Relaxed point defects in K2CaCu2Ge2Se6 (C2)

Each is one defect in a periodic cell, named by the atoms that it adds and removes. Nearby atoms may have rearranged, and its site needn't be the most stable one. Unless it was free, the lattice is the bulk crystal's, which may come from another functional.

Se in place of one K atom (Ca4Cu8Ge8K7Se25, charge -3), loosely relaxed in r2SCAN:
52
Lattice="0 11.9283 0 -5.7449 5.9642 8.6772 8.0209 5.9642 8.6503" pbc="T T T"
Ge 0.036 11.877 1.005
Cu 0.148 7.961 1.332
Se 1.201 10.042 1.972
Se 1.109 5.888 2.093
K 1.699 3.444 4.109
Se -1.182 13.922 4.247
K -1.243 10.673 4.281
K 2.02 7.985 4.401
Se 3.253 13.817 6.522
Se -3.435 5.858 6.571
Se 3.281 5.93 6.601
Se -3.564 10.014 6.743
Se -0.148 16.07 6.684
Se 3.324 9.858 6.759
Se -0.13 8.017 7.026
Se -0.108 11.937 7.06
Cu 4.577 7.869 7.18
Cu 0.966 14.032 7.182
Cu -2.498 7.936 7.351
Se -3.726 13.838 7.377
Ge 1.067 5.993 7.508
Ge 4.419 11.903 7.451
Ge -2.406 11.885 7.649
Ca 4.507 15.749 8.36
Ca 7.811 9.964 8.657
Ca -2.249 15.92 8.74
Ca 1.191 9.958 8.864
Cu -2.034 7.833 9.947
Ge 4.845 11.706 9.877
Ge 1.242 17.818 9.92
Se -4.386 7.867 9.985
Ge -2.372 11.799 10.051
Cu 1.163 13.726 10.142
Se 5.732 17.737 10.099
Cu 4.695 7.908 10.196
Se 5.816 13.939 10.282
Se 2.357 15.787 10.492
Se -1.178 13.788 10.644
Se 2.377 7.857 10.652
Se 2.51 11.827 10.717
Se -1.015 17.76 10.718
Se -1.14 9.897 10.752
Se 6.098 9.584 11.107
K 3.69 13.908 12.893
K -0.027 15.668 13.007
K -0.046 19.881 12.981
K 3.848 9.34 13.238
Se 1.086 21.841 15.171
Se 1.16 13.812 15.348
Se 0.937 17.788 15.252
Ge 2.317 11.799 15.93
Cu 1.928 19.786 16.063

Se in place of one K atom (Ca4Cu8Ge8K7Se25, charge -2, atomic moments summing to 0.6 μB), loosely relaxed in r2SCAN:
52
Lattice="0 11.9283 0 -5.7449 5.9642 8.6772 8.0209 5.9642 8.6503" pbc="T T T"
Ca 0.041 3.865 0.069
Ge 0.176 11.809 1.081
Cu 0.171 7.889 1.349
Se 1.262 1.835 1.886
Se 1.327 9.891 1.855
Se 1.217 5.852 1.978
K 2.331 3.934 4.324
K -0.692 9.588 4.384
K -1.103 13.672 4.372
Se -3.296 5.791 6.523
Se 3.549 5.826 6.683
Se 3.522 13.715 6.722
Se 0.077 15.831 6.681
Se 3.458 9.81 6.788
Se 0.158 7.817 6.893
Se 0.056 11.783 6.856
Se -3.378 13.752 7.002
Se -3.325 9.698 7.108
Cu 4.7 7.841 7.211
Cu 1.199 13.82 7.297
Ge 1.295 5.833 7.413
Cu -2.139 7.698 7.368
Ge 4.639 11.746 7.461
Ge -2.219 11.748 7.567
Ca 4.677 15.755 8.558
Ca -2.146 15.816 8.658
Ca 1.215 9.844 8.782
Ge 1.261 17.71 9.823
Cu 4.702 7.912 9.925
Ge 4.678 11.841 9.89
Ge -2.256 11.83 9.977
Cu 1.171 13.669 10.021
Cu -2.133 7.915 10.118
Se 5.859 17.804 10.337
Se 2.334 15.684 10.414
Se 2.381 7.766 10.489
Se 5.858 13.816 10.467
Se 5.829 9.886 10.623
Se -1.114 13.795 10.573
Se -1.003 17.788 10.584
Se 2.453 11.789 10.735
Se -1.024 9.923 10.756
Se 4.702 17.377 12.799
K 3.587 9.504 13.004
K 3.688 14.236 12.989
K -0.117 15.614 12.975
K 0.111 19.769 12.989
Se 1.228 21.791 15.318
Se 1.29 13.795 15.37
Se 1.153 17.712 15.364
Cu 2.289 19.735 15.917
Ge 2.472 11.811 15.978

Se in place of one Ca atom (Ca3Cu8Ge8K8Se25, charge +2), relaxed in r2SCAN:
52
Lattice="0 11.9283 0 -5.7449 5.9642 8.6772 8.0209 5.9642 8.6503" pbc="T T T"
Ge -0.038 11.865 1.195
Cu 0.038 7.966 1.372
Se 1.146 2.015 1.671
Se 1.069 5.874 1.77
Se 1.194 9.97 1.932
K 2.272 3.895 4.299
K 2.265 7.963 4.335
K -1.17 9.789 4.337
K -1.128 13.953 4.319
Se -3.491 5.901 6.683
Se 3.417 5.904 6.707
Se 3.418 9.935 6.724
Se -0.077 11.824 6.679
Se 0.007 15.86 6.734
Se -0.009 7.864 6.785
Se -3.459 13.837 6.762
Se 3.463 13.821 6.751
Se -3.561 9.859 6.924
Cu 1.136 13.82 7.232
Cu -2.31 7.889 7.285
Cu 4.523 7.911 7.295
Ge 1.144 5.893 7.444
Ge -2.325 11.884 7.459
Ge 4.593 11.858 7.45
Se 8.013 9.845 8.643
Ca -2.28 15.855 8.64
Ca 1.133 9.894 8.659
Ca 4.547 15.85 8.675
Ge -2.327 11.858 9.86
Ge 4.594 11.88 9.852
Ge 1.118 17.818 9.864
Cu -2.261 7.901 10.011
Cu 4.573 7.865 10.016
Cu 1.13 13.802 10.079
Se 5.822 9.84 10.362
Se 2.275 7.855 10.535
Se -1.158 9.93 10.581
Se 2.35 11.817 10.642
Se -1.196 13.819 10.562
Se 5.736 13.827 10.552
Se 2.251 15.85 10.569
Se -1.152 17.828 10.613
Se 5.756 17.819 10.639
K 3.433 9.791 12.984
K 3.396 13.953 12.995
K -0.019 15.817 13.01
K -0.009 19.901 12.974
Se 1.076 21.892 15.381
Se 1.2 17.798 15.549
Se 1.116 13.944 15.647
Cu 2.241 19.889 15.937
Ge 2.303 11.862 16.122

Se in place of one Ca atom (Ca3Cu8Ge8K8Se25, charge -2), loosely relaxed in r2SCAN:
52
Lattice="0 11.9283 0 -5.7449 5.9642 8.6772 8.0209 5.9642 8.6503" pbc="T T T"
Ge 0.032 11.886 1.185
Cu -0.03 7.843 1.65
Se 1.117 1.922 1.846
Se 1.152 9.892 1.907
Se 1.202 5.899 2.206
K -1.059 13.881 4.294
K 2.321 3.745 4.354
K 2.334 7.979 4.387
K -1.118 9.835 4.368
Se 3.433 5.799 6.71
Se -3.442 5.883 6.705
Se -3.45 9.925 6.723
Se 0.028 7.839 6.823
Se 3.486 9.854 6.777
Se 0.014 11.849 6.795
Se 3.603 13.723 6.806
Se -3.292 13.853 6.751
Se 0.042 15.798 6.809
Cu 4.602 7.798 7.16
Cu -2.312 7.931 7.237
Cu 1.296 13.816 7.297
Ge 1.178 5.856 7.464
Ge 4.887 11.675 7.496
Ge -2.299 11.811 7.481
Se 6.938 10.762 8.383
Ca 1.187 9.908 8.696
Ca 4.641 15.771 8.666
Ca -2.322 15.87 8.674
Ge -2.41 11.864 9.919
Ge 4.418 11.886 9.925
Ge 1.139 17.804 9.887
Cu -2.335 7.882 10.072
Cu 4.615 7.886 10.107
Cu 1.114 13.87 10.129
Se -1.163 9.915 10.528
Se -1.214 13.844 10.52
Se 2.288 7.847 10.552
Se 5.716 9.918 10.597
Se 2.324 15.858 10.566
Se -1.132 17.82 10.618
Se 5.771 17.793 10.587
Se 5.646 13.823 10.668
Se 2.177 11.858 10.797
K -0.057 15.66 12.948
K -0.083 20.017 12.901
K 3.453 9.819 13.013
K 3.394 13.989 13.07
Se 1.306 17.892 14.723
Se 1.15 13.762 15.4
Se 1.157 21.775 15.406
Cu 2.393 19.792 15.52
Ge 2.283 11.851 16.075

Se in place of one Ca atom (Ca3Cu8Ge8K8Se25, charge -4), relaxed in r2SCAN:
52
Lattice="0 11.9283 0 -5.7449 5.9642 8.6772 8.0209 5.9642 8.6503" pbc="T T T"
Cu -0.105 7.611 1.019
Ge 0.007 11.819 1.238
Se 1.018 9.726 1.808
Se 1.151 1.768 2.062
Se 1.234 5.96 2.35
K -1.147 9.703 4.324
K -1.147 13.823 4.295
K 2.224 3.756 4.445
K 2.45 8.063 4.395
Se -3.421 9.761 6.72
Se -0.204 15.966 6.709
Se -3.512 5.84 6.752
Se 3.457 5.781 6.775
Se 0.071 7.82 6.821
Se -0.151 11.803 6.815
Se -3.154 13.945 6.815
Se 3.382 9.828 6.852
Se 3.151 13.841 7.053
Cu -2.246 7.814 7.197
Cu 4.55 7.825 7.244
Ge 4.834 11.885 7.228
Cu 0.813 13.917 7.336
Ge 1.171 5.824 7.463
Ge -2.455 11.764 7.499
Ca 1.157 9.908 8.692
Ca 4.604 15.678 8.739
Ca -2.331 15.863 8.769
Ge 4.582 11.725 9.734
Ge 1.122 17.759 9.895
Ge -2.435 11.832 9.959
Cu 1.22 13.788 9.982
Cu 4.562 7.868 10.135
Cu -2.33 7.882 10.178
Se 2.22 7.818 10.526
Se -1.121 13.788 10.514
Se -1.165 9.895 10.618
Se 2.29 15.833 10.635
Se 5.737 17.75 10.613
Se 5.69 9.847 10.698
Se 2.32 11.784 10.665
Se 5.656 13.685 10.672
Se -1.138 17.797 10.674
K 3.346 9.614 13.014
K 3.351 13.852 13.034
K 0.03 15.87 13.153
K -0.313 19.938 13.17
Se 2.121 18.156 14.079
Se 1.09 21.898 15.42
Se 1.113 13.9 15.496
Cu 2.425 19.98 15.809
Ge 2.227 11.957 16.137
Se 2.029 17.807 16.552

Se in place of one Ca atom (Ca3Cu8Ge8K8Se25, charge +1, atomic moments summing to 0.7 μB), relaxed in r2SCAN:
52
Lattice="0 11.9283 0 -5.7449 5.9642 8.6772 8.0209 5.9642 8.6503" pbc="T T T"
Ge -0.067 11.858 1.189
Cu -0.01 7.92 1.394
Se 1.117 2.011 1.647
Se 1.052 5.831 1.738
Se 1.165 9.941 1.894
K 2.276 3.888 4.288
K 2.273 7.943 4.324
K -1.089 9.833 4.291
K -1.143 13.95 4.333
Se -3.381 9.929 6.611
Se -3.456 5.918 6.698
Se 3.442 5.895 6.722
Se 0.022 11.884 6.68
Se -3.43 13.848 6.743
Se 0.029 15.87 6.738
Se 0.043 7.873 6.759
Se 3.452 9.899 6.778
Se 3.536 13.797 6.772
Cu -2.271 7.936 7.172
Cu 1.21 13.872 7.243
Ge 1.164 5.904 7.448
Cu 4.573 7.887 7.356
Ge -2.263 11.872 7.368
Ge 4.625 11.821 7.532
Ca -2.284 15.839 8.628
Ca 1.132 9.907 8.66
Ca 4.547 15.84 8.684
Ge -2.369 11.825 9.779
Cu -2.285 7.883 9.948
Ge 4.529 11.871 9.943
Ge 1.099 17.833 9.868
Cu 4.54 7.941 10.138
Cu 1.071 13.851 10.078
Se -1.189 9.906 10.535
Se -1.261 13.791 10.538
Se 2.227 7.868 10.561
Se 2.251 11.868 10.647
Se 5.689 13.848 10.574
Se 2.23 15.865 10.567
Se -1.177 17.813 10.595
Se 5.719 17.848 10.613
Se 5.649 9.929 10.697
K 3.349 9.82 13.022
K 3.408 13.953 12.98
K -0.022 15.81 13.021
K -0.017 19.872 12.98
Se 1.097 21.867 15.413
Se 1.205 17.752 15.579
Se 1.161 13.944 15.655
Cu 2.267 19.841 15.919
Ge 2.33 11.854 16.121
Se 2.268 15.695 17.315

Se in place of one Ca atom (Ca3Cu8Ge8K8Se25, charge -1, atomic moments summing to 0.7 μB), loosely relaxed in r2SCAN:
52
Lattice="0 11.9283 0 -5.7449 5.9642 8.6772 8.0209 5.9642 8.6503" pbc="T T T"
Ge 0.05 11.884 1.242
Cu 0.041 7.858 1.571
Se 1.129 1.926 1.866
Se 1.186 9.894 1.915
Se 1.198 5.888 2.105
K 2.284 3.771 4.322
K -1.056 13.829 4.326
K 2.331 7.939 4.355
K -1.105 9.808 4.373
Se 3.41 5.781 6.7
Se -3.452 5.913 6.711
Se -3.464 9.935 6.703
Se 3.45 9.88 6.736
Se 0.025 7.841 6.805
Se -0.009 11.843 6.776
Se 3.533 13.747 6.816
Se -3.314 13.867 6.756
Se 0.006 15.825 6.78
Cu 4.496 7.798 7.187
Cu -2.313 7.956 7.237
Cu 1.224 13.833 7.272
Ge 1.156 5.858 7.459
Ge 4.796 11.721 7.464
Ge -2.31 11.817 7.471
Se 6.956 10.362 8.303
Ca 1.158 9.89 8.667
Ca 4.619 15.779 8.66
Ca -2.293 15.866 8.682
Ge 4.582 11.843 9.908
Ge -2.379 11.871 9.901
Ge 1.137 17.803 9.882
Cu 4.589 7.826 10.114
Cu -2.321 7.897 10.078
Cu 1.159 13.85 10.081
Se 2.276 7.85 10.55
Se -1.147 9.925 10.533
Se -1.158 13.832 10.531
Se 5.751 9.823 10.605
Se 2.313 11.844 10.65
Se 5.728 13.802 10.604
Se 2.326 15.862 10.583
Se -1.125 17.829 10.623
Se 5.78 17.757 10.599
K -0.103 20.021 12.911
K 3.453 9.808 13.011
K 3.402 13.953 13.044
K -0.03 15.759 12.968
Se 1.245 18.014 15.024
Se 1.131 21.887 15.373
Se 1.073 13.832 15.498
Cu 2.391 19.938 15.708
Ge 2.311 11.891 16.143

Se in place of one Ca atom (Ca3Cu8Ge8K8Se25, charge -3, atomic moments summing to 0.7 μB), loosely relaxed in r2SCAN:
52
Lattice="0 11.9283 0 -5.7449 5.9642 8.6772 8.0209 5.9642 8.6503" pbc="T T T"
Cu -0.162 7.58 0.977
Ge 0 11.801 1.238
Se 0.971 9.678 1.763
Se 1.18 1.719 2.068
Se 1.19 5.916 2.22
K -1.158 9.733 4.347
K -1.129 13.846 4.314
K 2.217 3.782 4.378
K 2.344 8.013 4.379
Se 3.427 5.779 6.751
Se -3.492 5.886 6.764
Se 0.041 7.826 6.836
Se 3.398 9.801 6.83
Se -3.423 9.861 6.789
Se -0.036 11.794 6.809
Se -3.174 13.923 6.833
Se -0.094 15.873 6.786
Se 3.357 13.833 6.941
Cu 4.574 7.793 7.224
Cu -2.28 7.882 7.283
Cu 1.033 13.853 7.348
Ge 4.741 11.815 7.431
Ge 1.162 5.835 7.487
Ge -2.326 11.803 7.514
Ca 1.151 9.861 8.715
Ca 4.658 15.732 8.726
Ca -2.336 15.879 8.769
Ge 4.516 11.736 9.89
Ge 1.137 17.757 9.913
Ge -2.421 11.854 9.953
Cu -2.314 7.867 10.126
Cu 4.58 7.86 10.124
Cu 1.139 13.799 10.112
Se 2.249 7.809 10.546
Se -1.178 9.903 10.588
Se -1.177 13.818 10.576
Se 2.312 15.809 10.588
Se 5.739 17.751 10.632
Se 5.698 9.847 10.679
Se 2.247 11.782 10.702
Se 5.645 13.703 10.677
Se -1.124 17.795 10.667
K 3.386 9.664 13.022
K 3.357 13.917 13.068
K -0.001 15.824 13.109
K -0.276 20.015 13.069
Se 2.045 18.154 13.991
Se 1.117 21.907 15.389
Se 1.134 13.905 15.51
Cu 2.44 19.951 15.759
Ge 2.245 11.955 16.141
Se 1.702 17.836 16.425

Se in place of one Cu atom (Ca4Cu7Ge8K8Se25, charge +1), loosely relaxed in r2SCAN:
52
Lattice="0 11.9283 0 -5.7449 5.9642 8.6772 8.0209 5.9642 8.6503" pbc="T T T"
Ge -0.016 12.041 1.158
Se 0.096 7.826 1.492
Se 1.175 2.062 1.801
Se 1.187 5.429 1.917
Se 1.246 10.256 2.028
K 2.173 7.884 4.3
K -1.129 9.875 4.348
K -1.115 13.961 4.342
K 2.413 3.753 4.426
Se -3.469 5.89 6.706
Se 3.379 5.93 6.692
Se -3.464 9.929 6.673
Se 3.415 9.954 6.682
Se -0.018 11.869 6.723
Se -0.031 15.895 6.733
Se -0.016 7.88 6.786
Se -3.448 13.814 6.822
Se 3.448 13.865 6.847
Cu -2.338 7.916 7.222
Cu 4.527 7.941 7.221
Cu 1.114 13.885 7.265
Ge -2.291 11.85 7.427
Ge 4.611 11.884 7.389
Ge 1.123 5.911 7.452
Ca 1.173 9.881 8.633
Ca 4.573 15.969 8.628
Ca -2.279 15.856 8.654
Ge -2.274 11.74 9.841
Ge 4.533 11.776 9.799
Ge 1.125 17.811 9.873
Cu 1.048 13.823 10.048
Cu -2.249 7.871 10.054
Cu 4.566 7.918 10.057
Se 2.264 7.857 10.544
Se 5.762 9.91 10.532
Se 2.264 15.818 10.525
Se -1.063 9.86 10.573
Se 2.32 11.87 10.628
Se -1.272 13.759 10.58
Se 5.633 13.815 10.602
Se -1.129 17.798 10.638
Se 5.772 17.882 10.612
K 3.438 9.771 13.015
K 3.378 13.925 13.03
K -0.03 15.779 12.972
K 0.031 19.897 13.024
Se 1.068 13.747 15.305
Se 1.127 17.895 15.366
Se 1.186 21.773 15.513
Ge 2.287 11.858 16.076
Cu 2.347 19.815 16.434
Ca 2.186 15.763 17.101

Se in place of one Cu atom (Ca4Cu7Ge8K8Se25, charge +3), loosely relaxed in r2SCAN:
52
Lattice="0 11.9283 0 -5.7449 5.9642 8.6772 8.0209 5.9642 8.6503" pbc="T T T"
Se 0.023 7.882 0.86
Ge -0.123 11.962 1.168
Se 1.192 1.833 1.949
Se 1.197 5.81 1.925
Se 1.094 9.895 1.889
K 2.363 3.801 4.423
K 2.284 7.942 4.379
K -1.17 9.851 4.419
K -1.13 13.948 4.369
Se -3.461 5.888 6.748
Se 3.389 5.932 6.709
Se 3.392 9.931 6.739
Se -0.006 11.866 6.72
Se 0.016 15.899 6.723
Se -0.004 7.894 6.819
Se -3.471 9.925 6.768
Se 3.454 13.844 6.836
Se -3.404 13.855 6.857
Cu -2.319 7.909 7.262
Cu 4.524 7.933 7.277
Cu 1.127 13.874 7.277
Ge -2.267 11.846 7.428
Ge 4.581 11.861 7.397
Ge 1.136 5.924 7.469
Ca 4.47 15.959 8.649
Ca 1.137 9.892 8.689
Ca -2.159 15.892 8.65
Ge 4.557 11.746 9.804
Ge -2.214 11.859 9.834
Ge 1.13 17.826 9.891
Cu -2.26 7.886 10.018
Cu 4.568 7.917 10.066
Cu 1.118 13.863 10.052
Se 5.773 13.796 10.527
Se 2.262 7.872 10.569
Se -1.182 9.897 10.625
Se 5.778 9.892 10.571
Se -1.183 13.826 10.58
Se 2.275 15.865 10.609
Se 2.37 11.93 10.665
Se -1.138 17.826 10.654
Se 5.708 17.836 10.657
K 3.45 9.814 12.997
K -0.037 15.759 12.994
K -0.012 19.863 13.009
K 3.389 13.963 13.073
Se 1.079 13.771 15.418
Se 1.125 17.752 15.402
Se 1.094 21.815 15.491
Cu 2.268 19.779 15.84
Ge 2.3 11.853 16.082
Ca 2.275 15.685 17.283

Se in place of one Cu atom (Ca4Cu7Ge8K8Se25, charge -1), relaxed in r2SCAN:
52
Lattice="0 11.9283 0 -5.7449 5.9642 8.6772 8.0209 5.9642 8.6503" pbc="T T T"
Ge -0.019 12.15 1.204
Se 0.954 8.183 1.487
Se 1.118 2.246 1.759
Se 1.302 5.569 1.844
Se 1.384 10.62 2.24
K -1.101 9.66 4.147
K 2.362 7.877 4.311
K -1.079 13.919 4.278
K 2.368 3.803 4.381
Se -3.421 9.856 6.635
Se 3.472 9.96 6.633
Se 0.028 11.754 6.575
Se -3.41 13.699 6.609
Se 3.397 5.845 6.744
Se 0.021 7.786 6.699
Se -3.464 5.844 6.76
Se 3.423 13.848 6.79
Se -0.098 15.804 6.79
Cu -2.29 7.858 7.198
Cu 4.494 7.903 7.231
Cu 1.093 13.796 7.196
Ge -2.228 11.795 7.34
Ge 1.109 5.816 7.444
Ge 4.607 11.902 7.461
Ca 1.201 9.798 8.539
Ca 4.623 15.814 8.699
Ca -2.53 15.629 8.752
Ge -2.194 11.727 9.781
Ge 4.472 11.871 9.879
Ge 1.09 17.783 9.859
Cu 4.545 7.929 10.035
Cu -2.307 7.853 10.081
Cu 1.191 13.825 10.08
Se 2.233 7.827 10.517
Se -1.016 9.802 10.483
Se 5.722 9.927 10.487
Se 2.199 11.728 10.557
Se -1.112 13.708 10.551
Se 5.486 13.795 10.621
Se 2.302 15.859 10.564
Se -1.171 17.758 10.591
Se 5.745 17.887 10.579
K 3.445 9.758 12.99
K 3.328 13.799 12.984
K 0.054 15.869 12.986
K -0.001 19.916 13.005
Se 1.068 13.822 15.355
Se 1.129 18.054 15.438
Se 1.212 21.838 15.504
Ge 2.291 11.917 16.121
Cu 2.467 20 16.497
Ca 2.208 15.935 17.096

Se in place of one Cu atom (Ca4Cu7Ge8K8Se25, charge -3), relaxed in r2SCAN:
52
Lattice="0 11.9283 0 -5.7449 5.9642 8.6772 8.0209 5.9642 8.6503" pbc="T T T"
Ca 0.083 4.456 0.169
Ge 0.14 11.962 1.215
Se 1.216 2.101 1.664
Se 1.335 10.289 2.25
Se 1.483 5.344 2.662
K -0.731 14.032 4.199
K 2.144 7.93 4.267
K -1.238 9.978 4.408
K 2.864 3.521 4.561
Se -3.383 13.619 5.797
Se -3.5 5.896 6.715
Se 3.361 9.886 6.735
Se 3.382 5.873 6.754
Se -0.049 7.849 6.773
Se -3.579 9.91 6.832
Se -0.086 15.841 6.801
Se -0.311 11.917 6.929
Se 3.376 13.786 7.02
Cu -2.365 7.928 7.292
Cu 4.555 7.879 7.262
Ge 1.091 5.863 7.445
Cu 1.015 13.804 7.352
Ge 4.58 11.8 7.475
Ge -2.812 12.06 7.634
Ca -2.712 15.444 8.542
Ca 1.09 9.944 8.575
Ca 4.686 15.85 8.73
Se -4.715 13.351 8.867
Ge 4.572 11.916 9.906
Ge 1.113 17.834 9.859
Cu -2.19 7.84 10.125
Cu 4.674 7.925 10.055
Ge -2.286 11.625 10.068
Cu 1.104 13.904 10.131
Se 2.336 7.882 10.415
Se -0.885 9.762 10.641
Se 5.761 9.963 10.603
Se 2.273 11.871 10.565
Se -1.207 13.749 10.617
Se 2.317 15.909 10.58
Se -1.137 17.711 10.592
Se 5.87 17.886 10.576
Se 5.654 13.835 10.651
K 3.429 9.992 12.86
K 0.232 19.757 12.912
K 3.338 13.967 13.033
K -0.116 15.686 12.984
Se 0.974 17.813 15.216
Se 1.033 21.99 15.21
Cu 2.506 20.137 15.502
Se 1.14 13.968 15.595
Ge 2.252 11.922 16.113

Se in place of one Cu atom (Ca4Cu7Ge8K8Se25, charge +2, atomic moments summing to 0.8 μB), relaxed in r2SCAN:
52
Lattice="0 11.9283 0 -5.7449 5.9642 8.6772 8.0209 5.9642 8.6503" pbc="T T T"
Ge -0.064 12.045 1.155
Se 0.068 7.872 1.286
Se 1.183 1.997 1.858
Se 1.216 5.473 1.932
Se 1.154 10.148 1.963
K 2.196 7.876 4.291
K 2.425 3.752 4.424
K -1.151 9.892 4.371
K -1.129 13.972 4.353
Se -3.466 5.898 6.735
Se 3.383 5.942 6.688
Se -3.463 9.926 6.702
Se 3.407 9.946 6.693
Se -0.022 11.885 6.728
Se -0.01 15.887 6.738
Se -0.013 7.879 6.781
Se -3.434 13.823 6.869
Se 3.456 13.86 6.851
Cu 4.536 7.942 7.242
Cu -2.324 7.918 7.251
Cu 1.131 13.879 7.292
Ge 4.598 11.871 7.387
Ge 1.13 5.917 7.452
Ge -2.287 11.839 7.457
Ca 1.168 9.884 8.644
Ca 4.531 15.99 8.631
Ca -2.23 15.864 8.667
Ge 4.546 11.771 9.798
Ge -2.252 11.736 9.868
Ge 1.117 17.817 9.873
Cu 4.557 7.932 10.049
Cu -2.248 7.86 10.051
Cu 1.08 13.843 10.058
Se 2.261 7.857 10.549
Se 5.767 9.909 10.542
Se -1.062 9.841 10.583
Se 2.347 11.893 10.637
Se -1.236 13.756 10.581
Se 5.678 13.835 10.552
Se 2.272 15.842 10.551
Se 5.739 17.887 10.622
Se -1.133 17.79 10.652
K 3.443 9.782 13.018
K 3.396 13.938 13.038
K -0.041 15.752 12.97
K 0.022 19.873 13.023
Se 1.079 13.773 15.336
Se 1.12 17.843 15.371
Se 1.135 21.813 15.489
Ge 2.288 11.87 16.073
Cu 2.276 19.81 16.219
Ca 2.224 15.742 17.164

Se in place of one Cu atom (Ca4Cu7Ge8K8Se25, charge -2, atomic moments summing to 0.7 μB), relaxed in r2SCAN:
52
Lattice="0 11.9283 0 -5.7449 5.9642 8.6772 8.0209 5.9642 8.6503" pbc="T T T"
Ca 0.056 4.356 0.063
Ge 0.112 11.982 1.262
Se 1.171 2.135 1.713
Se 1.344 10.317 2.274
Se 1.457 5.529 2.484
K -0.869 13.985 4.216
K 2.228 7.976 4.315
K -1.202 9.886 4.358
K 2.577 3.589 4.529
Se -3.383 13.738 6.123
Se -3.481 5.87 6.729
Se 3.395 5.874 6.742
Se 3.406 9.908 6.732
Se -0.024 7.836 6.764
Se -3.518 9.894 6.807
Se -0.202 11.868 6.831
Se -0.078 15.837 6.801
Se 3.414 13.814 6.926
Cu -2.337 7.887 7.282
Cu 4.567 7.887 7.251
Cu 1.062 13.81 7.303
Ge 1.11 5.858 7.453
Ge 4.6 11.84 7.457
Ge -2.589 11.953 7.606
Ca 1.131 9.892 8.584
Ca -2.66 15.516 8.636
Ca 4.644 15.862 8.738
Se -4.732 13.245 8.909
Ge 4.577 11.929 9.889
Ge 1.097 17.829 9.868
Cu 4.64 7.931 10.034
Ge -2.205 11.68 10.044
Cu -2.239 7.857 10.136
Cu 1.151 13.91 10.103
Se 2.306 7.863 10.479
Se 2.275 11.858 10.528
Se -0.914 9.778 10.637
Se 5.753 9.965 10.567
Se -1.158 13.767 10.603
Se 5.644 13.847 10.64
Se 2.314 15.917 10.597
Se -1.173 17.715 10.566
Se 5.832 17.89 10.603
K 3.394 9.947 12.859
K 0.035 19.79 12.94
K 3.347 13.925 13.028
K -0.07 15.703 12.972
Se 1.006 17.838 15.166
Se 1.049 21.982 15.301
Se 1.156 13.944 15.576
Cu 2.379 20.023 15.56
Ge 2.288 11.927 16.152

Se in place of one Cu atom (Ca4Cu7Ge8K8Se25, charge -4, atomic moments summing to 0.7 μB), loosely relaxed in r2SCAN:
52
Lattice="0 11.9283 0 -5.7449 5.9642 8.6772 8.0209 5.9642 8.6503" pbc="T T T"
Ca 0.165 4.515 0.207
Ge 0.168 11.964 1.223
Se 1.231 2.112 1.656
Se 1.404 10.323 2.261
Se 1.355 5.314 2.827
K -0.747 14.115 4.203
K 2.127 7.926 4.278
K -1.218 9.96 4.388
K 2.918 3.511 4.578
Se -3.517 13.632 5.609
Se -3.488 5.885 6.712
Se -0.127 11.868 6.739
Se 3.364 5.861 6.771
Se -0.08 7.827 6.781
Se 3.356 9.871 6.769
Se -3.555 9.963 6.783
Se -0.072 15.795 6.867
Se 3.457 13.794 7.014
Cu 4.549 7.864 7.28
Cu -2.408 7.956 7.277
Cu 1.098 13.779 7.301
Ge 1.07 5.85 7.464
Ge 4.598 11.782 7.476
Ge -2.688 12.159 7.54
Ca -2.734 15.355 8.522
Ca 1.012 9.954 8.576
Ca 4.68 15.869 8.751
Se -4.731 13.337 8.88
Ge 4.558 11.927 9.897
Ge 1.11 17.843 9.871
Cu 4.687 7.919 10.059
Ge -2.415 11.575 10.087
Cu 1.044 13.919 10.114
Cu -2.162 7.87 10.185
Se 2.349 7.897 10.368
Se 2.243 11.895 10.512
Se 5.752 9.975 10.581
Se -1.255 13.731 10.64
Se 2.3 15.906 10.586
Se -1.135 17.715 10.61
Se 5.894 17.884 10.594
Se 5.615 13.849 10.678
Se -0.86 9.773 10.759
K 3.365 10.078 12.828
K 0.341 19.712 12.907
K -0.148 15.656 12.981
K 3.313 13.993 13.064
Se 0.993 17.758 15.222
Se 1.022 21.99 15.243
Cu 2.484 20.094 15.489
Se 1.132 13.946 15.608
Ge 2.267 11.913 16.119

Se in place of one Ge atom (Ca4Cu8Ge7K8Se25, charge +2), relaxed in r2SCAN:
52
Lattice="0 11.9283 0 -5.7449 5.9642 8.6772 8.0209 5.9642 8.6503" pbc="T T T"
Se -0.027 11.832 1.258
Cu -0.026 7.825 1.387
Se 1.239 1.93 1.784
Se 1.178 9.767 1.808
Se 1.197 5.897 1.996
K -1.152 9.791 4.342
K -1.131 13.923 4.325
K 2.323 3.857 4.364
K 2.314 7.939 4.375
Se 3.417 5.881 6.711
Se -3.489 9.932 6.745
Se 3.418 9.902 6.737
Se -0.032 11.859 6.698
Se 3.423 13.791 6.739
Se -0.008 15.894 6.701
Se -3.471 5.902 6.823
Se -0.006 7.869 6.802
Se -3.426 13.834 6.788
Cu -2.32 7.935 7.249
Cu 1.112 13.874 7.236
Cu 4.524 7.893 7.282
Ge 1.154 5.899 7.434
Ge 4.576 11.848 7.44
Ge -2.289 11.86 7.431
Ca 1.141 9.907 8.643
Ca 8.008 9.998 8.639
Ca -2.184 15.812 8.639
Ca 4.474 15.766 8.62
Ge 4.536 11.84 9.861
Ge -2.303 11.871 9.857
Ge 1.152 17.833 9.855
Cu -2.241 7.884 10.024
Cu 4.585 7.891 10.077
Cu 1.187 13.893 10.056
Se 2.279 7.878 10.549
Se 5.685 13.801 10.543
Se -1.17 9.898 10.584
Se 5.732 9.912 10.58
Se 2.286 11.857 10.63
Se -1.143 13.818 10.564
Se 2.313 15.914 10.621
Se -1.1 17.819 10.625
Se 5.603 17.806 10.572
K 3.439 9.805 13.005
K 3.427 13.92 13.006
K -0.004 15.766 13.014
K -0.007 19.895 13.011
Se 1.09 17.826 15.359
Se 1.11 21.814 15.52
Se 1.107 13.835 15.586
Cu 2.284 19.794 15.915
Ge 2.267 11.855 15.994
